Computed properties of SrNiPt3S5O3 (Cm)

SrNiPt3S5O3 was derived from CaNiPt3O8 (R-3m; itself a constructed crystal) by replacing 62.5% of the O by S in an ordered pattern, then replacing Ca by Sr.

Method
r2SCAN: meta-GGA DFT (our DFT code), gave the structure
HSE06: hybrid DFT (our DFT code), at the r2SCAN geometry
PBEsol: plane-wave DFT (Quantum ESPRESSO), relaxed for itself

Computing times, on virtual CPUs of a shared AMD EPYC server
Method | k-points | One run
r2SCAN (our DFT code) | 6×6×6 | 2.1 min on 4 CPUs
r2SCAN (VASP) | 6×6×6 | not given
PBEsol (Quantum ESPRESSO) | 6×6×6 | not given
r2SCAN+rVV10 (our DFT code) | 6×6×6 | 3 min on 2 CPUs
HSE06 (our DFT code) | 4×3×4 | 2.2 min on 4 CPUs
HISS (our DFT code) | 4×3×4 | 2.5 min on 4 CPUs
PBEsol+DMFT (w2dynamics) | 6×6×6 | not given
One run is the wall time to compute the 13-atom cell from scratch, at fixed geometry with those k-points, plus any analysis of its bands, orbitals and charges, which differs between methods. DMFT's k-points and times are for primitive cells, which can have fewer atoms, and one run covers its bands and all the iterations of its loop.

Spin-orbit coupling is left out of the properties listed below, though the crystal holds Pt. The formation energy's elemental references include the S8 molecule. The spins were started parallel, and another order may lie lower.

Properties
Band gap (eV): r2SCAN gives 0.30, HSE06 gives 1.28, PBEsol gives 0.00
Formation energy (eV/atom): r2SCAN gives −0.801, PBEsol gives −0.687
Spin moment per atom (μB): r2SCAN gives 0.15, HSE06 gives 0.15, PBEsol gives 0.14
Volume per atom (Å³): r2SCAN gives 20.03, PBEsol gives 19.46

In r2SCAN the valence edge is mainly S p and Ni d. The hybrid HISS in our DFT code disagrees on the band gap, giving 1.81 eV. Dynamical mean-field theory (PBEsol+DMFT in w2dynamics; U = 8.9 eV and J = 0.93 eV on Ni d; a static U of 8 eV on O p and 3 eV on S p) describes the paramagnet at 600 K. Such results depend on U and J, and a gap is typically 0.6 eV off. The paramagnet is an insulator, whose states are 27% Ni d just below the gap and 1% just above. It has a gap of about 0.5 eV and unscreened d moments of up to 1.7 μB.

Stability
At 0 K, the machine-learned potential PET-OMat-S finds no imaginary vibration at the zone centre.

Structure
The crystal is monoclinic (Cm). Its primitive cell in fractional coordinates:
a, b, c = 7.623, 8.297, 7.623 Å; α, β, γ = 49.04°, 52.21°, 49.04°
O 0.2189 0.1828 0.2189
O 0.7883 0.812 0.7883
O 0.7304 0.1886 0.7304
S 0.2677 0.7922 0.2677
S 0.2521 0.2995 0.7476
S 0.7605 0.694 0.259
S 0.7476 0.2995 0.2521
S 0.259 0.694 0.7605
Sr 0.9525 0.0599 0.9525
Ni 0.5136 0.4844 0.5136
Pt 0.9987 0.9981 0.5067
Pt 0.5067 0.9981 0.9987
Pt 0.004 0.497 0.004